Relaxed point defects in TlPt3O4 (Fm-3m)

Each is one defect in a periodic cell, named by the atoms that it adds and removes. Nearby atoms may have rearranged, and its site needn't be the most stable one. Unless it was free, the lattice is the bulk crystal's, which may come from another functional.

One interstitial O atom (O33Pt24Tl8, charge -2), loosely relaxed in r2SCAN:
65
Lattice="0 9.6859 0 -9.6859 0 0 0 0 9.6859" pbc="T T T"
Tl -4.858 4.829 0.048
Tl -0.01 4.842 0.259
Tl -4.845 9.679 0.26
O -6.267 3.421 1.326
O -3.443 3.432 1.345
O -6.255 6.245 1.344
O -8.322 1.366 1.362
O -1.379 1.365 1.366
O -3.454 6.233 1.36
O -8.322 8.308 1.366
O -1.388 8.299 1.367
Pt -4.85 2.399 2.378
Pt -0.005 2.402 2.415
Pt -7.289 4.838 2.376
Pt -2.416 4.833 2.391
Pt -4.853 7.27 2.391
Pt -0.011 7.271 2.419
Pt -7.284 9.682 2.413
Pt -2.413 9.676 2.422
O -4.991 4.701 3.184
O -6.233 1.374 3.44
O -3.465 1.37 3.442
O -8.313 3.454 3.44
O -1.384 3.451 3.445
O -8.317 6.223 3.442
O -6.236 8.304 3.445
O -1.389 6.219 3.45
O -3.468 8.298 3.45
Pt -7.276 2.411 4.819
Pt -2.421 2.404 4.822
Tl -0.005 4.835 4.82
Pt -7.277 7.261 4.821
Pt -2.427 7.26 4.83
Tl -4.852 9.682 4.82
Tl -0.033 9.65 4.851
Tl -4.813 4.871 5.32
O -6.234 1.369 6.202
O -3.471 1.368 6.206
O -8.318 3.453 6.202
O -1.385 3.454 6.206
O -8.318 6.217 6.206
O -1.383 6.214 6.21
O -6.233 8.302 6.206
O -3.473 8.304 6.209
Pt -0.009 2.404 7.232
Pt -0.008 7.262 7.239
Pt -7.282 9.678 7.233
Pt -2.423 9.678 7.237
Pt -4.853 2.395 7.263
Pt -7.292 4.834 7.264
Pt -2.412 4.831 7.269
Pt -4.856 7.275 7.269
O -8.327 1.36 8.269
O -1.385 1.365 8.275
O -6.24 3.447 8.295
O -3.47 3.447 8.305
O -6.239 6.217 8.304
O -3.472 6.215 8.307
O -8.322 8.303 8.275
O -1.388 8.299 8.282
Pt -7.288 2.401 9.651
Pt -2.417 2.406 9.663
Pt -7.284 7.266 9.663
Pt -2.43 7.261 9.668
Tl -0.013 9.675 9.663

One interstitial O atom (O33Pt24Tl8, charge +1, atomic moments summing to 0.9 μB), loosely relaxed in r2SCAN:
65
Lattice="0 9.6859 0 -9.6859 0 0 0 0 9.6859" pbc="T T T"
Tl -4.854 4.839 0.003
Tl -0.092 4.823 0.049
Pt -7.28 7.245 0.006
Pt -2.425 7.26 0.014
O -6.264 3.419 1.294
O -8.327 1.362 1.357
O -1.392 1.378 1.368
O -3.466 3.466 1.363
O -6.22 6.212 1.378
O -3.473 6.218 1.385
O -8.316 8.298 1.374
O -1.391 8.305 1.396
Pt -2.442 0.01 2.417
Pt -4.868 2.405 2.378
Pt -0.009 2.415 2.409
Pt -7.253 4.814 2.42
Pt -2.418 4.842 2.415
Pt -4.849 7.263 2.423
Pt 0 7.252 2.421
Pt -7.273 9.679 2.406
O -5.286 4.066 3.426
O -6.247 1.368 3.453
O -3.482 1.395 3.46
O -8.319 3.443 3.462
O -1.382 3.463 3.457
O -8.296 6.206 3.459
O -1.383 6.216 3.462
O -6.229 8.307 3.458
O -3.48 8.315 3.461
Pt -7.302 2.391 4.845
Pt -2.435 2.426 4.834
Tl -0.009 4.834 4.838
Pt -7.265 7.25 4.836
Pt -2.432 7.263 4.833
Tl -4.86 9.681 4.843
Tl -9.636 0.037 4.874
Tl -4.746 5.053 5.344
O -6.244 1.362 6.216
O -3.477 1.375 6.209
O -8.33 3.447 6.217
O -1.396 3.459 6.218
O -8.321 6.214 6.214
O -1.389 6.218 6.214
O -6.236 8.299 6.224
O -3.475 8.308 6.219
Pt -4.861 2.418 7.243
Pt -7.278 4.829 7.249
Pt -0.027 2.413 7.26
Pt -2.427 4.837 7.268
Pt -4.854 7.278 7.287
Pt -0.014 7.253 7.265
Pt -7.281 9.667 7.265
Pt -2.434 9.683 7.259
O -8.343 1.352 8.283
O -1.402 1.37 8.307
O -6.241 3.447 8.288
O -3.486 3.454 8.302
O -6.24 6.207 8.313
O -3.467 6.224 8.324
O -8.323 8.287 8.312
O -1.392 8.302 8.306
Pt -7.292 2.387 9.643
Tl -4.896 9.566 9.639
Pt -2.441 2.413 9.679
Tl -0.022 9.669 9.682

One interstitial O atom (O33Pt24Tl8, charge -1, atomic moments summing to 0.9 μB), loosely relaxed in r2SCAN:
65
Lattice="0 9.6859 0 -9.6859 0 0 0 0 9.6859" pbc="T T T"
Tl -4.854 4.832 0.031
Tl -0.055 4.829 0.049
Tl -4.837 9.671 0.219
O -6.254 3.42 1.323
O -6.246 6.244 1.333
O -8.318 1.363 1.355
O -1.372 1.366 1.369
O -3.459 3.446 1.366
O -3.46 6.22 1.371
O -8.316 8.303 1.357
O -1.374 8.296 1.37
Pt -9.683 2.407 2.408
Pt -4.85 2.389 2.385
Pt -7.288 4.834 2.362
Pt -2.422 4.832 2.411
Pt -9.684 7.259 2.41
Pt -4.846 7.274 2.396
Pt -7.279 9.677 2.41
Pt -2.406 9.673 2.422
O -5.391 4.772 3.336
O -6.229 1.363 3.445
O -3.459 1.365 3.445
O -8.304 3.452 3.439
O -1.374 3.452 3.45
O -8.303 6.217 3.441
O -6.227 8.306 3.447
O -1.375 6.213 3.452
O -3.459 8.299 3.452
Pt -7.263 2.411 4.821
Pt -2.427 2.414 4.826
Tl 0 4.833 4.826
Pt -7.264 7.258 4.822
Pt -2.423 7.251 4.831
Tl -4.843 9.678 4.823
Tl -0.012 0.007 4.859
Tl -4.748 4.861 5.346
O -6.224 1.367 6.203
O -3.466 1.365 6.21
O -8.311 3.451 6.2
O -1.379 3.454 6.213
O -8.311 6.216 6.202
O -1.375 6.21 6.214
O -6.225 8.302 6.206
O -3.465 8.301 6.21
Pt -0.005 2.403 7.237
Pt -7.27 4.833 7.243
Pt -0.003 7.262 7.24
Pt -7.278 9.677 7.23
Pt -2.421 9.676 7.247
Pt -4.847 2.405 7.255
Pt -2.408 4.832 7.277
Pt -4.849 7.264 7.258
O -8.322 1.357 8.273
O -1.382 1.368 8.29
O -6.235 3.449 8.291
O -3.466 3.447 8.315
O -6.234 6.216 8.296
O -3.465 6.218 8.315
O -8.32 8.307 8.278
O -1.382 8.297 8.291
Pt -7.285 2.402 9.648
Pt -2.421 2.409 9.679
Pt -7.281 7.263 9.655
Pt -2.422 7.255 9.68
Tl -0.009 9.674 9.665

Tl in place of one Pt atom (O32Pt23Tl9, charge +1), loosely relaxed in r2SCAN:
64
Lattice="0 9.6859 0 -9.6859 0 0 0 0 9.6859" pbc="T T T"
Tl -4.856 0.039 0.002
Tl -0.013 4.755 0.083
O -8.246 1.344 1.294
O -1.432 1.344 1.303
O -6.218 6.25 1.336
O -3.471 6.242 1.344
O -6.217 3.486 1.351
O -3.466 3.485 1.353
O -8.3 8.318 1.352
O -1.385 8.315 1.357
Pt -4.841 2.441 2.398
Pt -7.246 4.872 2.4
Pt -2.437 4.865 2.403
Pt -4.843 7.274 2.403
Pt 0.001 7.285 2.397
Pt -7.218 9.682 2.367
Pt -2.463 9.678 2.372
Tl -9.684 1.777 3.058
O -6.206 1.394 3.442
O -3.477 1.394 3.443
O -8.305 6.249 3.432
O -1.379 6.244 3.435
O -8.246 3.542 3.496
O -1.433 3.535 3.497
O -6.214 8.313 3.46
O -3.469 8.306 3.465
Tl -4.84 0.01 4.826
Pt -7.217 2.471 4.842
Pt -2.463 2.464 4.848
Tl -4.855 4.831 4.795
Tl 0 4.84 4.784
Pt -7.272 7.28 4.823
Pt -2.417 7.269 4.828
Tl -0.031 9.308 5.213
O -6.214 1.375 6.209
O -3.47 1.371 6.217
O -8.3 3.484 6.206
O -1.385 3.48 6.21
O -8.323 6.23 6.194
O -1.365 6.222 6.199
O -6.228 8.316 6.206
O -3.458 8.315 6.207
Pt -7.273 0.013 7.241
Pt -4.843 2.436 7.246
Pt 0.001 2.438 7.238
Pt -7.261 4.869 7.23
Pt -2.423 4.862 7.24
Pt -4.843 7.275 7.242
Pt -0.001 7.274 7.249
Pt -2.415 0.008 7.252
O -8.304 1.403 8.274
O -1.38 1.4 8.28
O -6.218 3.501 8.272
O -3.471 3.493 8.281
O -6.227 6.243 8.28
O -3.463 6.239 8.283
O -8.323 8.329 8.293
O -1.365 8.324 8.301
Tl 0 0.055 9.683
Pt -7.248 2.44 9.65
Pt -2.438 2.434 9.658
Tl -4.845 4.865 9.658
Pt -7.263 7.291 9.654
Pt -2.421 7.281 9.661

Tl in place of one Pt atom (O32Pt23Tl9, charge -1), loosely relaxed in r2SCAN:
64
Lattice="0 9.6859 0 -9.6859 0 0 0 0 9.6859" pbc="T T T"
Tl -4.851 0.017 0.014
Tl 0 0.083 0.038
Tl -9.654 4.824 0.014
O -8.204 1.345 1.292
O -1.493 1.344 1.284
O -6.206 6.252 1.335
O -3.478 6.254 1.326
O -6.215 3.486 1.351
O -3.478 3.488 1.35
O -8.291 8.314 1.363
O -1.398 8.313 1.362
Pt -4.847 2.44 2.395
Pt -7.236 4.877 2.407
Pt -2.457 4.88 2.408
Pt -4.841 7.269 2.408
Pt -0.002 7.279 2.397
Pt -7.201 9.675 2.371
Pt -2.494 9.677 2.361
Tl -0.016 1.658 3.182
O -6.196 1.389 3.448
O -3.495 1.394 3.443
O -8.297 6.247 3.436
O -1.39 6.246 3.438
O -8.202 3.546 3.494
O -1.493 3.555 3.496
O -6.207 8.298 3.478
O -3.477 8.297 3.476
Tl -4.842 0.002 4.835
Pt -7.201 2.467 4.85
Pt -2.493 2.475 4.847
Tl -4.852 4.821 4.82
Tl 0 4.799 4.755
Pt -7.263 7.259 4.836
Pt -2.416 7.265 4.836
Tl -9.671 9.228 5.284
O -6.207 1.358 6.226
O -3.476 1.36 6.226
O -8.291 3.475 6.21
O -1.398 3.475 6.211
O -8.326 6.203 6.203
O -1.353 6.208 6.201
O -6.227 8.304 6.22
O -3.455 8.308 6.216
Pt -0.002 2.436 7.24
Pt -7.267 4.859 7.244
Pt -2.415 4.863 7.242
Pt -4.84 7.273 7.247
Pt -7.267 0 7.261
Pt -2.414 0.002 7.257
Pt -4.841 2.429 7.253
Pt -9.682 7.221 7.303
O -8.297 1.401 8.276
O -1.39 1.4 8.278
O -6.206 3.502 8.271
O -3.479 3.511 8.269
O -6.227 6.243 8.281
O -3.453 6.248 8.275
O -8.326 8.321 8.321
O -1.352 8.323 8.315
Pt -7.235 2.43 9.646
Pt -2.454 2.433 9.644
Tl -4.842 4.867 9.656
Pt -7.27 7.277 9.666
Pt -2.414 7.28 9.659

Tl in place of one Pt atom (O32Pt23Tl9, charge +2, atomic moments summing to 1 μB), loosely relaxed in r2SCAN:
64
Lattice="0 9.6859 0 -9.6859 0 0 0 0 9.6859" pbc="T T T"
Tl -0.016 4.758 0.086
O -8.242 1.355 1.302
O -1.438 1.351 1.309
O -6.216 3.487 1.349
O -3.471 3.488 1.348
O -6.23 6.256 1.347
O -3.447 6.254 1.367
O -8.297 8.32 1.352
O -1.382 8.318 1.353
Pt -7.224 0.002 2.366
Pt -4.841 2.443 2.398
Pt -7.253 4.869 2.396
Pt -2.434 4.858 2.408
Pt -9.684 7.288 2.397
Pt -4.841 7.27 2.401
Pt -2.463 9.68 2.368
Tl -9.682 1.756 3.082
O -6.201 1.394 3.444
O -3.478 1.395 3.441
O -8.305 6.248 3.43
O -1.38 6.242 3.432
O -6.224 8.304 3.437
O -8.241 3.534 3.484
O -1.438 3.526 3.488
O -3.465 8.305 3.456
Tl -4.84 0.01 4.825
Pt -7.22 2.474 4.837
Pt -2.466 2.469 4.844
Tl -9.684 4.844 4.785
Tl -4.858 4.851 4.823
Pt -7.276 7.287 4.818
Pt -2.42 7.266 4.825
Tl -0.03 9.301 5.227
O -6.224 1.398 6.22
O -3.466 1.379 6.219
O -8.298 3.484 6.203
O -1.382 3.481 6.205
O -8.318 6.232 6.193
O -1.367 6.224 6.199
O -6.224 8.321 6.201
O -3.459 8.317 6.204
Pt -7.274 0.016 7.237
Pt -9.685 2.44 7.238
Pt -7.269 4.868 7.237
Pt -2.419 4.859 7.239
Pt -4.842 7.277 7.244
Pt 0 7.272 7.249
Pt -2.421 0.01 7.255
Pt -4.841 2.436 7.251
O -8.304 1.404 8.275
O -1.381 1.403 8.28
O -6.23 3.489 8.267
O -3.445 3.468 8.266
O -6.224 6.24 8.282
O -3.463 6.234 8.286
O -8.318 8.327 8.29
O -1.367 8.322 8.298
Tl -4.859 0.019 9.673
Tl -9.684 0.051 9.677
Pt -7.256 2.443 9.653
Pt -2.433 2.429 9.664
Tl -4.844 4.865 9.657
Pt -7.269 7.285 9.655
Pt -2.42 7.282 9.662

Tl in place of one O atom (O31Pt24Tl9, charge +1), loosely relaxed in r2SCAN:
64
Lattice="0 9.6859 0 -9.6859 0 0 0 0 9.6859" pbc="T T T"
Pt -2.449 2.435 0.024
Tl -0.155 4.915 0.044
Tl -4.758 9.578 0.014
O -6.113 3.451 1.322
O -6.23 6.165 1.343
O -3.488 6.263 1.287
O -8.241 8.221 1.338
O -3.479 3.523 1.394
O -1.409 8.326 1.406
O -1.534 1.432 1.477
Tl -8.262 1.822 1.508
Pt -6.985 9.501 2.308
Pt -4.8 2.44 2.446
Pt -7.301 4.81 2.386
Pt -4.841 7.203 2.412
Pt -9.678 7.28 2.405
Pt -2.479 0 2.458
Pt -2.526 4.968 2.45
Pt -0.421 2.6 2.732
O -6.155 1.325 3.444
O -8.333 6.188 3.432
O -3.493 1.382 3.542
O -1.401 6.306 3.454
O -6.16 8.149 3.549
O -3.487 8.269 3.474
O -8.402 3.528 3.564
O -1.741 3.773 3.779
Tl -0.027 0.061 4.789
Pt -7.285 2.388 4.819
Tl -4.893 4.848 4.789
Pt -7.28 7.188 4.838
Tl -0.063 4.884 4.889
Pt -2.421 7.286 4.862
Tl -4.833 9.632 4.852
Pt -2.523 2.439 4.981
O -6.192 1.346 6.152
O -8.315 3.439 6.195
O -8.359 6.2 6.198
O -1.388 6.241 6.242
O -6.211 8.233 6.182
O -3.453 1.243 6.265
O -1.387 3.443 6.317
O -3.448 8.295 6.252
Pt -4.776 2.418 7.17
Pt -7.268 4.858 7.178
Pt -7.246 9.623 7.184
Pt -9.656 2.398 7.286
Pt -2.404 4.853 7.296
Pt -4.833 7.248 7.251
Pt -9.676 7.251 7.254
Pt -2.392 9.644 7.298
O -6.06 3.615 8.06
O -8.205 1.332 8.196
O -6.221 6.201 8.245
O -8.261 8.26 8.248
O -1.379 1.382 8.338
O -3.441 3.456 8.286
O -3.45 6.244 8.301
O -1.348 8.27 8.296
Pt -6.729 2.233 9.35
Tl -4.82 4.864 9.642
Pt -7.258 7.206 9.631
Tl -0.047 9.59 9.619
Pt -2.413 7.287 9.67

Tl in place of one O atom (O31Pt24Tl9, charge -1, atomic moments summing to 1.9 μB), loosely relaxed in r2SCAN:
64
Lattice="0 9.6859 0 -9.6859 0 0 0 0 9.6859" pbc="T T T"
Pt -2.443 2.429 0.025
Tl -0.095 4.85 0.049
Tl -4.973 0.007 0.083
O -6.128 3.487 1.306
O -3.48 6.23 1.263
Tl -8.251 1.718 1.44
O -3.498 3.497 1.388
O -6.219 6.163 1.353
O -8.252 8.166 1.418
O -1.425 8.285 1.425
O -1.547 1.433 1.505
Pt -4.838 2.417 2.427
Pt -7.29 4.809 2.39
Pt -2.545 4.934 2.447
Pt -4.809 7.16 2.423
Pt -0.013 7.229 2.422
Pt -7.128 9.443 2.509
Pt -2.49 9.667 2.454
Pt -0.378 2.526 2.762
O -6.187 1.319 3.485
O -3.517 1.371 3.523
O -8.325 6.165 3.458
O -1.429 6.265 3.461
O -3.47 8.238 3.47
O -8.378 3.506 3.554
O -6.069 8.063 3.616
O -1.733 3.75 3.758
Tl -9.607 0.072 4.704
Pt -7.262 2.41 4.833
Tl -4.883 4.828 4.783
Tl -4.83 9.613 4.849
Tl -0.066 4.869 4.874
Pt -7.257 7.155 4.872
Pt -2.427 7.262 4.865
Pt -2.538 2.434 4.955
O -3.448 1.227 6.242
O -6.165 1.365 6.154
O -8.296 3.486 6.183
O -8.411 6.22 6.203
O -1.39 6.247 6.248
O -6.208 8.23 6.209
O -1.405 3.447 6.287
O -3.432 8.289 6.251
Pt -4.74 2.431 7.148
Pt -7.243 4.921 7.145
Pt -9.655 2.426 7.246
Pt -7.23 9.653 7.181
Pt -2.4 4.855 7.284
Pt -4.817 7.257 7.254
Pt -0.007 7.268 7.268
Pt -2.391 9.649 7.292
O -5.945 3.733 7.967
O -8.172 1.415 8.128
O -6.22 6.252 8.249
O -1.389 1.41 8.297
O -3.409 3.451 8.276
O -3.434 6.246 8.291
O -8.256 8.276 8.252
O -1.352 8.293 8.319
Pt -6.876 2.454 9.302
Tl -4.813 4.866 9.62
Tl -0.041 9.617 9.636
Pt -7.258 7.22 9.66
Pt -2.409 7.274 9.67

Tl in place of one O atom (O31Pt24Tl9, charge -3), loosely relaxed in r2SCAN:
64
Lattice="0 9.6859 0 -9.6859 0 0 0 0 9.6859" pbc="T T T"
Pt -2.451 2.456 0.015
Pt -7.229 7.236 0.015
Tl -5.092 0.075 0.128
Tl -9.612 4.596 0.129
O -3.455 6.231 1.239
O -6.145 3.541 1.331
O -3.511 3.512 1.384
O -6.175 6.175 1.383
Tl -8.178 1.51 1.482
O -1.557 1.505 1.516
O -8.181 8.129 1.515
O -1.415 8.271 1.45
Pt -4.846 2.431 2.43
Pt -7.254 4.84 2.43
Pt -2.544 4.941 2.446
Pt -4.746 7.143 2.445
Pt -2.458 0.009 2.459
Pt -9.677 7.229 2.46
Pt -0.318 2.627 2.661
Pt -7.06 9.369 2.66
O -6.152 1.337 3.541
O -3.513 1.385 3.511
O -8.348 3.534 3.541
O -8.3 6.173 3.511
O -1.433 6.268 3.468
O -3.418 8.252 3.468
O -1.734 3.761 3.759
O -5.926 7.952 3.758
Tl -9.553 0.134 4.596
Pt -7.247 2.438 4.845
Tl -4.838 4.849 4.809
Pt -2.548 2.451 4.942
Tl -0.073 4.872 4.872
Pt -7.235 7.139 4.941
Pt -2.413 7.273 4.875
Tl -4.813 9.612 4.872
O -3.455 1.242 6.232
O -6.167 1.388 6.174
O -8.298 3.518 6.174
O -8.443 6.231 6.232
O -1.431 3.468 6.272
O -1.391 6.265 6.264
O -6.218 8.255 6.272
O -3.421 8.295 6.264
Pt -4.74 2.449 7.145
Pt -7.236 4.946 7.145
Pt -7.224 0.015 7.228
Pt -9.671 2.462 7.228
Pt -2.407 4.876 7.278
Pt -4.81 7.279 7.278
Pt -0.012 7.293 7.287
Pt -2.394 9.673 7.288
O -5.913 3.772 7.95
O -8.167 1.518 8.116
O -1.41 1.445 8.272
O -3.411 3.468 8.261
O -6.218 6.275 8.26
O -3.42 6.266 8.293
O -8.241 8.276 8.272
O -1.348 8.337 8.33
Pt -7.037 2.649 9.355
Tl -4.811 4.875 9.611
Pt -2.395 7.292 9.669
Tl -0.032 9.653 9.654

Tl in place of one O atom (O31Pt24Tl9, charge -2, atomic moments summing to 0.9 μB), loosely relaxed in r2SCAN:
64
Lattice="0 9.6859 0 -9.6859 0 0 0 0 9.6859" pbc="T T T"
Pt -2.446 2.45 0.01
Pt -7.235 7.24 0.01
Tl -5.055 0.064 0.126
Tl -9.622 4.633 0.126
O -3.45 6.236 1.242
O -6.157 3.529 1.319
O -3.505 3.506 1.382
O -6.18 6.181 1.381
O -1.393 8.293 1.432
Tl -8.143 1.544 1.521
O -1.528 1.467 1.474
O -8.219 8.157 1.474
Pt -2.451 0.007 2.448
Pt -4.846 2.423 2.423
Pt -7.262 4.839 2.423
Pt -2.537 4.941 2.444
Pt -4.745 7.149 2.444
Pt -9.678 7.235 2.448
Pt -0.328 2.611 2.651
Pt -7.075 9.358 2.65
O -6.158 1.327 3.536
O -3.507 1.383 3.505
O -8.359 3.528 3.536
O -8.302 6.179 3.504
O -1.425 6.272 3.467
O -3.414 8.261 3.467
O -1.723 3.756 3.751
O -5.931 7.963 3.75
Tl -9.563 0.124 4.637
Pt -7.257 2.429 4.845
Tl -4.846 4.84 4.812
Pt -2.542 2.453 4.94
Tl -0.069 4.877 4.872
Pt -7.234 7.144 4.94
Pt -2.404 7.282 4.875
Tl -4.809 9.617 4.872
O -3.451 1.249 6.237
O -6.172 1.385 6.179
O -8.301 3.513 6.179
O -8.437 6.235 6.237
O -1.426 3.473 6.273
O -1.383 6.269 6.266
O -6.213 8.26 6.272
O -3.416 8.303 6.266
Pt -7.231 0.009 7.229
Pt -4.743 2.447 7.155
Pt -9.677 2.455 7.229
Pt -7.239 4.942 7.155
Pt -2.402 4.879 7.284
Pt -4.807 7.284 7.284
Pt -0.009 7.296 7.292
Pt -2.391 9.677 7.294
O -5.929 3.756 7.97
O -8.211 1.474 8.134
O -1.392 1.434 8.289
O -3.41 3.471 8.267
O -6.214 6.275 8.267
O -3.418 6.268 8.302
O -8.252 8.294 8.288
O -1.35 8.336 8.329
Pt -7.061 2.625 9.344
Tl -4.811 4.874 9.618
Tl -0.033 9.653 9.641
Pt -2.39 7.297 9.672

Pt in place of one Tl atom (O32Pt25Tl7, charge +1), loosely relaxed in r2SCAN:
64
Lattice="0 9.6859 0 -9.6859 0 0 0 0 9.6859" pbc="T T T"
Tl -0.246 4.832 0.001
Tl -4.784 9.678 0.018
O -8.275 1.376 1.368
O -1.354 1.377 1.365
O -6.182 3.464 1.371
O -3.434 3.466 1.374
O -6.184 6.218 1.37
O -3.435 6.221 1.377
O -8.278 8.311 1.367
O -1.355 8.309 1.368
Pt -7.247 0 2.429
Pt -9.661 2.414 2.406
Pt -4.807 2.431 2.422
Pt -7.218 4.841 2.413
Pt -2.393 4.844 2.417
Pt -9.661 7.272 2.408
Pt -4.809 7.253 2.424
Pt -2.394 9.685 2.413
O -8.29 3.447 3.438
O -1.347 3.462 3.45
O -8.288 6.24 3.436
O -6.183 1.379 3.458
O -3.431 1.384 3.454
O -1.349 6.224 3.452
O -6.183 8.307 3.459
O -3.434 8.3 3.456
Tl -4.791 0.001 4.834
Pt -7.224 2.42 4.833
Pt -2.392 2.427 4.833
Tl -9.663 4.844 4.832
Pt -6.153 4.844 4.833
Pt -7.22 7.265 4.836
Pt -2.394 7.258 4.832
Tl -0.245 9.678 4.853
O -6.184 1.382 6.206
O -3.436 1.383 6.212
O -8.29 3.45 6.228
O -1.349 3.461 6.216
O -8.29 6.238 6.23
O -1.346 6.226 6.214
O -6.182 8.306 6.212
O -3.434 8.302 6.211
Pt -7.242 0.002 7.242
Pt -4.811 2.427 7.249
Pt -4.807 7.259 7.25
Pt -2.398 0.001 7.256
Pt -9.661 2.418 7.262
Pt -7.227 4.844 7.261
Pt -2.39 4.843 7.252
Pt -9.66 7.27 7.262
O -8.276 1.38 8.296
O -1.355 1.377 8.299
O -6.184 3.469 8.295
O -3.436 3.464 8.292
O -6.183 6.219 8.298
O -3.432 6.222 8.292
O -8.275 8.31 8.3
O -1.354 8.311 8.3
Tl -9.659 0.001 9.676
Pt -7.245 2.436 9.674
Pt -2.395 2.425 9.675
Tl -4.792 4.843 9.676
Pt -7.244 7.253 9.677
Pt -2.396 7.266 9.678

Pt in place of one Tl atom (O32Pt25Tl7, charge -1), loosely relaxed in r2SCAN:
64
Lattice="0 9.6859 0 -9.6859 0 0 0 0 9.6859" pbc="T T T"
Tl 0 4.85 0.022
O -8.287 1.376 1.373
O -1.368 1.382 1.369
O -6.203 3.465 1.373
O -3.448 3.469 1.372
O -6.199 6.22 1.374
O -3.449 6.22 1.372
O -8.285 8.306 1.371
O -1.37 8.304 1.373
Pt -2.411 0.002 2.414
Pt -9.67 2.421 2.41
Pt -4.826 2.437 2.426
Pt -7.236 4.842 2.423
Pt -2.411 4.845 2.416
Pt -9.67 7.266 2.414
Pt -4.824 7.254 2.423
Pt -7.247 9.685 2.419
O -6.206 1.384 3.459
O -3.446 1.387 3.457
O -8.296 3.458 3.452
O -1.362 3.467 3.451
O -8.289 6.227 3.451
O -1.365 6.223 3.453
O -6.199 8.303 3.457
O -3.45 8.306 3.457
Tl -4.824 0.005 4.834
Pt -7.243 2.434 4.837
Pt -2.408 2.431 4.832
Tl -9.665 4.846 4.832
Pt -7.232 7.251 4.836
Pt -2.409 7.263 4.831
Tl -0.014 9.658 4.834
Pt -5.692 4.805 4.873
O -6.21 1.383 6.212
O -3.451 1.388 6.208
O -8.303 3.458 6.219
O -1.364 3.465 6.212
O -8.297 6.225 6.219
O -1.363 6.226 6.21
O -6.203 8.304 6.213
O -3.449 8.305 6.207
Pt -4.834 2.439 7.238
Pt -7.249 4.839 7.249
Pt -2.41 4.845 7.244
Pt -4.826 7.252 7.241
Pt -7.247 0 7.256
Pt -2.416 0.003 7.256
Pt -9.675 2.423 7.259
Pt -9.671 7.266 7.256
O -8.29 1.38 8.297
O -1.371 1.379 8.297
O -6.209 3.465 8.294
O -3.451 3.468 8.289
O -6.206 6.218 8.292
O -3.446 6.22 8.29
O -8.288 8.305 8.3
O -1.368 8.308 8.294
Tl -9.672 -0.001 9.678
Pt -7.25 2.424 9.677
Pt -2.411 2.425 9.674
Tl -4.824 4.843 9.672
Pt -7.244 7.261 9.678
Pt -2.416 7.269 9.675
Tl -4.822 9.684 9.681

Pt in place of one Tl atom (O32Pt25Tl7, charge -3), loosely relaxed in r2SCAN:
64
Lattice="0 9.6859 0 -9.6859 0 0 0 0 9.6859" pbc="T T T"
Pt -7.294 2.388 0.03
O -1.342 1.416 1.341
O -8.264 8.337 1.346
O -1.257 8.424 1.251
O -8.329 1.351 1.419
O -6.232 3.45 1.392
O -3.469 3.49 1.389
O -6.193 6.212 1.39
O -3.436 6.246 1.361
Pt -7.241 -0.001 2.439
Pt -2.385 0.031 2.381
Pt -9.681 2.438 2.44
Pt -4.839 2.438 2.435
Pt -7.241 4.842 2.44
Pt -2.43 4.868 2.428
Pt -9.652 7.301 2.386
Pt -4.815 7.257 2.422
O -3.446 1.392 3.444
O -8.291 6.235 3.446
O -1.363 6.246 3.431
O -3.435 8.32 3.431
O -6.21 1.394 3.489
O -8.289 3.472 3.49
O -1.391 3.49 3.467
O -6.192 8.29 3.469
Pt -2.438 2.44 4.837
Tl -9.684 4.841 4.838
Tl -4.839 4.843 4.834
Pt -7.247 7.247 4.839
Pt -2.427 7.255 4.81
Tl -9.68 9.684 4.839
Tl -4.841 9.685 4.838
Pt -7.253 2.43 4.868
O -6.247 1.363 6.246
O -3.49 1.393 6.207
O -8.32 3.436 6.245
O -1.391 3.449 6.23
O -8.291 6.193 6.209
O -1.393 6.211 6.187
O -6.236 8.292 6.232
O -3.473 8.29 6.187
Pt -2.439 4.841 7.239
Pt -4.843 7.247 7.242
Pt 0 7.244 7.238
Pt -2.444 9.683 7.24
Pt -4.868 2.428 7.252
Pt -0.032 2.387 7.296
Pt -7.255 4.814 7.252
Pt -7.297 9.653 7.298
O -1.418 1.345 8.33
O -6.246 3.437 8.316
O -3.49 3.471 8.286
O -6.213 6.193 8.286
O -3.451 6.233 8.285
O -8.341 8.267 8.335
O -1.353 8.331 8.257
O -8.426 1.259 8.427
Pt -2.392 7.298 9.647
Tl -4.84 -0.001 9.674
Pt -2.441 2.437 9.68
Tl -9.681 4.842 9.679
Tl -4.841 4.842 9.681
Pt -7.24 7.247 9.682
Pt -9.684 9.684 9.681

Pt in place of one Tl atom (O32Pt25Tl7, charge +2, atomic moments summing to 1 μB), loosely relaxed in r2SCAN:
64
Lattice="0 9.6859 0 -9.6859 0 0 0 0 9.6859" pbc="T T T"
Tl -0.248 4.836 0.006
Tl -4.8 9.679 0.006
O -8.273 1.378 1.369
O -1.357 1.381 1.368
O -6.184 3.467 1.377
O -3.428 3.458 1.38
O -6.19 6.223 1.375
O -3.436 6.22 1.378
O -8.264 8.301 1.376
O -1.354 8.309 1.369
Pt -7.243 0.002 2.424
Pt -9.661 2.419 2.406
Pt -4.807 2.421 2.415
Pt -7.221 4.842 2.427
Pt -2.391 4.843 2.416
Pt -9.661 7.268 2.407
Pt -4.809 7.255 2.423
Pt -2.4 9.685 2.407
O -8.293 3.449 3.446
O -8.293 6.237 3.445
O -6.188 1.382 3.455
O -3.432 1.383 3.454
O -1.349 3.461 3.451
O -1.354 6.226 3.451
O -6.186 8.306 3.455
O -3.434 8.299 3.456
Tl -4.792 -0.001 4.834
Pt -7.22 2.426 4.833
Pt -2.39 2.422 4.835
Tl -9.678 4.844 4.834
Pt -6.112 4.847 4.828
Pt -7.217 7.26 4.837
Pt -2.393 7.26 4.834
Tl -0.242 9.672 4.842
O -6.181 1.383 6.207
O -3.431 1.384 6.217
O -8.292 3.45 6.224
O -1.352 3.459 6.219
O -8.294 6.235 6.225
O -1.349 6.227 6.217
O -6.181 8.305 6.212
O -3.429 8.3 6.218
Pt -7.243 0.002 7.24
Pt -4.807 2.429 7.248
Pt -7.22 4.845 7.239
Pt -2.398 0 7.257
Pt -9.661 2.416 7.261
Pt -2.391 4.843 7.255
Pt -9.661 7.271 7.26
Pt -4.806 7.262 7.256
O -8.275 1.381 8.296
O -1.367 1.388 8.29
O -6.183 3.472 8.291
O -3.43 3.459 8.291
O -6.193 6.222 8.29
O -3.432 6.223 8.296
O -8.273 8.306 8.299
O -1.354 8.311 8.301
Tl -9.658 0.001 9.677
Pt -7.244 2.44 9.675
Pt -2.398 2.422 9.677
Tl -4.794 4.844 9.678
Pt -7.246 7.251 9.674
Pt -2.398 7.268 9.68
